Relaxed structures from a DFT study of these cases, among others:
- a bilayer of H-WSTe (Te-W-S from the bottom) on WSe2 in AbA BcB stacking; sites lettered from the bottom, anions in capitals, strained to a common lattice
- a bilayer of H-WSTe (Te-W-S from the bottom) on WSe2 in AbA CaC stacking; sites lettered from the bottom, anions in capitals, strained to a common lattice
- a bilayer of H-WSTe (Te-W-S from the bottom) on WSe2 midway between AbA BcB and AbA CaC stacking; sites lettered from the bottom, anions in capitals, strained to a common lattice
- a bilayer of H-WSTe (Te-W-S from the bottom) on WSe2 in AbA AbA stacking; sites lettered from the bottom, anions in capitals, strained to a common lattice
- a bilayer of H-WSTe (Te-W-S from the bottom) on WSe2 sliding from AbA BcB to AbA CaC stacking; sites lettered from the bottom, anions in capitals, strained to a common lattice
- a bilayer of H-WSTe (Te-W-S from the bottom) on WSe2 with its upper layer shifted 1/6 of the cell's long diagonal from AbA AbA stacking; sites lettered from the bottom, anions in capitals, strained to a common lattice
- a bilayer of H-WSTe (Te-W-S from the bottom) on WSe2 with its upper layer shifted 5/12 of the cell's long diagonal from AbA AbA stacking; sites lettered from the bottom, anions in capitals, strained to a common lattice
- a bilayer of H-WSTe (Te-W-S from the bottom) on WSe2 with its upper layer shifted 7/12 of the cell's long diagonal from AbA AbA stacking; sites lettered from the bottom, anions in capitals, strained to a common lattice

They can include metastable forms, forms that only their symmetry keeps from distorting, and reference structures, such as a clean host or a free molecule. Many lattices were held, and may come from another functional.

A free-standing sheet (1 S, 2 Se, 1 Te and 2 W atoms), relaxed in r2SCAN+rVV10:
6
Lattice="2.8802 -1.6629 0 2.8802 1.6629 0 0 0 24" pbc="T T F"
Se 0 0 6.621
W 1.92 0 8.28
Se 0 0 9.94
Te 0 0 13.986
W 1.92 0 15.893
S 0 0 17.379

A free-standing sheet (1 S, 2 Se, 1 Te and 2 W atoms), relaxed in r2SCAN+rVV10 with the layers' lateral shift held:
6
Lattice="2.8802 -1.6629 0 2.8802 1.6629 0 0 0 24" pbc="T T F"
Se 0.003 0 6.734
W 1.92 0 8.393
Se 5.758 0 10.053
Te 0.963 0 13.873
W 2.88 0 15.78
S 0.957 0 17.266

A free-standing sheet (1 S, 2 Se, 1 Te and 2 W atoms), relaxed in r2SCAN+rVV10:
6
Lattice="2.8802 -1.6629 0 2.8802 1.6629 0 0 0 24" pbc="T T F"
Se 0 0 6.882
W 1.92 0 8.541
Se 0 0 10.202
Te 1.92 0 13.725
W 3.84 0 15.631
S 1.92 0 17.118

A free-standing sheet (1 S, 2 Se, 1 Te and 2 W atoms), relaxed in r2SCAN+rVV10 with the layers' lateral shift held:
6
Lattice="2.8802 -1.6629 0 2.8802 1.6629 0 0 0 24" pbc="T T F"
Se 5.759 0 6.86
W 1.92 0 8.518
Se 0.001 0 10.179
Te 2.399 0 13.748
W 4.321 0 15.654
S 2.401 0 17.14

A free-standing sheet (1 S, 2 Se, 1 Te and 2 W atoms), relaxed in r2SCAN+rVV10 with the layers' lateral shift held:
6
Lattice="2.8802 -1.6629 0 2.8802 1.6629 0 0 0 24" pbc="T T F"
Se 0 0 6.845
W 1.92 0 8.504
Se 0 0 10.165
Te 2.88 0 13.762
W 4.8 0 15.669
S 2.88 0 17.155

A free-standing sheet (1 S, 2 Se, 1 Te and 2 W atoms), relaxed in r2SCAN+rVV10 with the layers' lateral shift held:
6
Lattice="2.8802 -1.6629 0 2.8802 1.6629 0 0 0 24" pbc="T T F"
Se 0.001 0 6.876
W 1.92 0 8.535
Se 5.759 0 10.194
Te 3.362 0 13.731
W 5.28 0 15.639
S 3.359 0 17.124

A free-standing sheet (1 S, 2 Se, 1 Te and 2 W atoms), relaxed in r2SCAN+rVV10:
6
Lattice="2.8802 -1.6629 0 2.8802 1.6629 0 0 0 24" pbc="T T F"
Se 0 0 6.907
W 1.92 0 8.566
Se 0 0 10.226
Te 3.84 0 13.7
W 0 0 15.607
S 3.84 0 17.093

A free-standing sheet (1 S, 2 Se, 1 Te and 2 W atoms), relaxed in r2SCAN+rVV10 with the layers' lateral shift held:
6
Lattice="2.8802 -1.6629 0 2.8802 1.6629 0 0 0 24" pbc="T T F"
Se 5.758 0 6.739
W 1.92 0 8.398
Se 0.003 0 10.058
Te 4.797 0 13.868
W 0.961 0 15.775
S 4.803 0 17.261

A free-standing sheet (1 S, 2 Se, 1 Te and 2 W atoms), relaxed in rev-vdW-DF2:
6
Lattice="2.877 -1.6611 0 2.877 1.6611 0 0 0 24" pbc="T T F"
Se 0 0 6.628
W 1.918 0 8.306
Se 0 0 9.985
Te 0 0 13.947
W 1.918 0 15.874
S 0 0 17.372

A free-standing sheet (1 S, 2 Se, 1 Te and 2 W atoms), relaxed in rev-vdW-DF2 with the layers' lateral shift held:
6
Lattice="2.877 -1.6611 0 2.877 1.6611 0 0 0 24" pbc="T T F"
Se 0.003 0 6.741
W 1.918 0 8.419
Se 5.751 0 10.099
Te 0.962 0 13.833
W 2.876 0 15.76
S 0.956 0 17.259

A free-standing sheet (1 S, 2 Se, 1 Te and 2 W atoms), relaxed in rev-vdW-DF2:
6
Lattice="2.877 -1.6611 0 2.877 1.6611 0 0 0 24" pbc="T T F"
Se 0 0 6.901
W 1.918 0 8.578
Se 0 0 10.26
Te 1.918 0 13.674
W 3.836 0 15.6
S 1.918 0 17.099

A free-standing sheet (1 S, 2 Se, 1 Te and 2 W atoms), relaxed in rev-vdW-DF2 with the layers' lateral shift held:
6
Lattice="2.877 -1.6611 0 2.877 1.6611 0 0 0 24" pbc="T T F"
Se 5.753 0 6.874
W 1.918 0 8.551
Se 0.001 0 10.232
Te 2.396 0 13.701
W 4.316 0 15.627
S 2.399 0 17.126

A free-standing sheet (1 S, 2 Se, 1 Te and 2 W atoms), relaxed in rev-vdW-DF2 with the layers' lateral shift held:
6
Lattice="2.877 -1.6611 0 2.877 1.6611 0 0 0 24" pbc="T T F"
Se 0 0 6.86
W 1.918 0 8.538
Se 0 0 10.218
Te 2.877 0 13.714
W 4.795 0 15.642
S 2.877 0 17.14

A free-standing sheet (1 S, 2 Se, 1 Te and 2 W atoms), relaxed in rev-vdW-DF2 with the layers' lateral shift held:
6
Lattice="2.877 -1.6611 0 2.877 1.6611 0 0 0 24" pbc="T T F"
Se 0.001 0 6.893
W 1.918 0 8.571
Se 5.753 0 10.251
Te 3.358 0 13.681
W 5.274 0 15.608
S 3.355 0 17.107

A free-standing sheet (1 S, 2 Se, 1 Te and 2 W atoms), relaxed in rev-vdW-DF2:
6
Lattice="2.877 -1.6611 0 2.877 1.6611 0 0 0 24" pbc="T T F"
Se 0 0 6.93
W 1.918 0 8.608
Se 0 0 10.288
Te 3.836 0 13.644
W 0 0 15.571
S 3.836 0 17.07

A free-standing sheet (1 S, 2 Se, 1 Te and 2 W atoms), relaxed in rev-vdW-DF2 with the layers' lateral shift held:
6
Lattice="2.877 -1.6611 0 2.877 1.6611 0 0 0 24" pbc="T T F"
Se 5.752 0 6.746
W 1.918 0 8.424
Se 0.003 0 10.104
Te 4.792 0 13.828
W 0.96 0 15.756
S 4.798 0 17.254

A free-standing sheet (1 S, 2 Se, 1 Te and 2 W atoms), relaxed in optB86b-vdW:
6
Lattice="2.8748 -1.6598 0 2.8748 1.6598 0 0 0 24" pbc="T T F"
Se 0 0 6.624
W 1.917 0 8.302
Se 0 0 9.983
Te 0 0 13.949
W 1.917 0 15.877
S 0 0 17.376

A free-standing sheet (1 S, 2 Se, 1 Te and 2 W atoms), relaxed in optB86b-vdW with the layers' lateral shift held:
6
Lattice="2.8748 -1.6598 0 2.8748 1.6598 0 0 0 24" pbc="T T F"
Se 0.003 0 6.736
W 1.917 0 8.414
Se 5.747 0 10.095
Te 0.961 0 13.837
W 2.874 0 15.765
S 0.956 0 17.264

A free-standing sheet (1 S, 2 Se, 1 Te and 2 W atoms), relaxed in optB86b-vdW:
6
Lattice="2.8748 -1.6598 0 2.8748 1.6598 0 0 0 24" pbc="T T F"
Se 0 0 6.895
W 1.917 0 8.573
Se 0 0 10.255
Te 1.917 0 13.678
W 3.833 0 15.605
S 1.917 0 17.105

A free-standing sheet (1 S, 2 Se, 1 Te and 2 W atoms), relaxed in optB86b-vdW with the layers' lateral shift held:
6
Lattice="2.8748 -1.6598 0 2.8748 1.6598 0 0 0 24" pbc="T T F"
Se 5.748 0 6.867
W 1.916 0 8.545
Se 0.001 0 10.227
Te 2.394 0 13.706
W 4.312 0 15.633
S 2.397 0 17.133

A free-standing sheet (1 S, 2 Se, 1 Te and 2 W atoms), relaxed in optB86b-vdW with the layers' lateral shift held:
6
Lattice="2.8748 -1.6598 0 2.8748 1.6598 0 0 0 24" pbc="T T F"
Se 0 0 6.851
W 1.916 0 8.53
Se 0 0 10.211
Te 2.875 0 13.722
W 4.791 0 15.649
S 2.875 0 17.149

A free-standing sheet (1 S, 2 Se, 1 Te and 2 W atoms), relaxed in optB86b-vdW with the layers' lateral shift held:
6
Lattice="2.8748 -1.6598 0 2.8748 1.6598 0 0 0 24" pbc="T T F"
Se 0.001 0 6.887
W 1.917 0 8.566
Se 5.749 0 10.246
Te 3.356 0 13.686
W 5.27 0 15.614
S 3.352 0 17.113

A free-standing sheet (1 S, 2 Se, 1 Te and 2 W atoms), relaxed in optB86b-vdW:
6
Lattice="2.8748 -1.6598 0 2.8748 1.6598 0 0 0 24" pbc="T T F"
Se 0 0 6.923
W 1.917 0 8.602
Se 0 0 10.282
Te 3.833 0 13.649
W 0 0 15.578
S 3.833 0 17.077

A free-standing sheet (1 S, 2 Se, 1 Te and 2 W atoms), relaxed in optB86b-vdW with the layers' lateral shift held:
6
Lattice="2.8748 -1.6598 0 2.8748 1.6598 0 0 0 24" pbc="T T F"
Se 5.747 0 6.74
W 1.916 0 8.419
Se 0.003 0 10.099
Te 4.788 0 13.832
W 0.959 0 15.76
S 4.794 0 17.26

A free-standing sheet (1 S, 2 Se, 1 Te and 2 W atoms), relaxed in LDA:
6
Lattice="2.8367 -1.6378 0 2.8367 1.6378 0 0 0 24" pbc="T T F"
Se 0 0 6.646
W 1.891 0 8.307
Se 0 0 9.97
Te 0 0 13.957
W 1.891 0 15.871
S 0 0 17.354

A free-standing sheet (1 S, 2 Se, 1 Te and 2 W atoms), relaxed in LDA with the layers' lateral shift held:
6
Lattice="2.8367 -1.6378 0 2.8367 1.6378 0 0 0 24" pbc="T T F"
Se 0.002 0 6.782
W 1.891 0 8.444
Se 5.671 0 10.107
Te 0.948 0 13.821
W 2.836 0 15.734
S 0.944 0 17.218

A free-standing sheet (1 S, 2 Se, 1 Te and 2 W atoms), relaxed in LDA:
6
Lattice="2.8367 -1.6378 0 2.8367 1.6378 0 0 0 24" pbc="T T F"
Se 0 0 6.973
W 1.891 0 8.634
Se 0 0 10.3
Te 1.891 0 13.629
W 3.782 0 15.542
S 1.891 0 17.026

A free-standing sheet (1 S, 2 Se, 1 Te and 2 W atoms), relaxed in LDA with the layers' lateral shift held:
6
Lattice="2.8367 -1.6378 0 2.8367 1.6378 0 0 0 24" pbc="T T F"
Se 5.672 0 6.942
W 1.891 0 8.604
Se 0.002 0 10.268
Te 2.363 0 13.66
W 4.255 0 15.574
S 2.365 0 17.057

A free-standing sheet (1 S, 2 Se, 1 Te and 2 W atoms), relaxed in LDA with the layers' lateral shift held:
6
Lattice="2.8367 -1.6378 0 2.8367 1.6378 0 0 0 24" pbc="T T F"
Se 0 0 6.924
W 1.891 0 8.586
Se 0.001 0 10.25
Te 2.837 0 13.678
W 4.728 0 15.592
S 2.836 0 17.076

A free-standing sheet (1 S, 2 Se, 1 Te and 2 W atoms), relaxed in LDA with the layers' lateral shift held:
6
Lattice="2.8367 -1.6378 0 2.8367 1.6378 0 0 0 24" pbc="T T F"
Se 0.001 0 6.965
W 1.891 0 8.626
Se 5.673 0 10.29
Te 3.311 0 13.637
W 5.201 0 15.552
S 3.308 0 17.035

A free-standing sheet (1 S, 2 Se, 1 Te and 2 W atoms), relaxed in LDA:
6
Lattice="2.8367 -1.6378 0 2.8367 1.6378 0 0 0 24" pbc="T T F"
Se 0 0 7.012
W 1.891 0 8.674
Se 0 0 10.337
Te 3.782 0 13.59
W 0 0 15.505
S 3.782 0 16.988

A free-standing sheet (1 S, 2 Se, 1 Te and 2 W atoms), relaxed in LDA with the layers' lateral shift held:
6
Lattice="2.8367 -1.6378 0 2.8367 1.6378 0 0 0 24" pbc="T T F"
Se 5.672 0 6.788
W 1.891 0 8.449
Se 0.002 0 10.113
Te 4.725 0 13.815
W 0.946 0 15.729
S 4.73 0 17.212

A free-standing sheet (1 S, 2 Se, 1 Te and 2 W atoms), relaxed in r2SCAN+rVV10 with the layers' lateral shift held:
6
Lattice="2.8802 -1.6629 0 2.8802 1.6629 0 0 0 24" pbc="T T F"
Se 2.88 1.66 6.802
W 1.92 0 8.461
Se 2.88 -1.659 10.122
Te 2.88 0.412 13.805
W 4.8 0.416 15.712
S 2.88 0.419 17.198
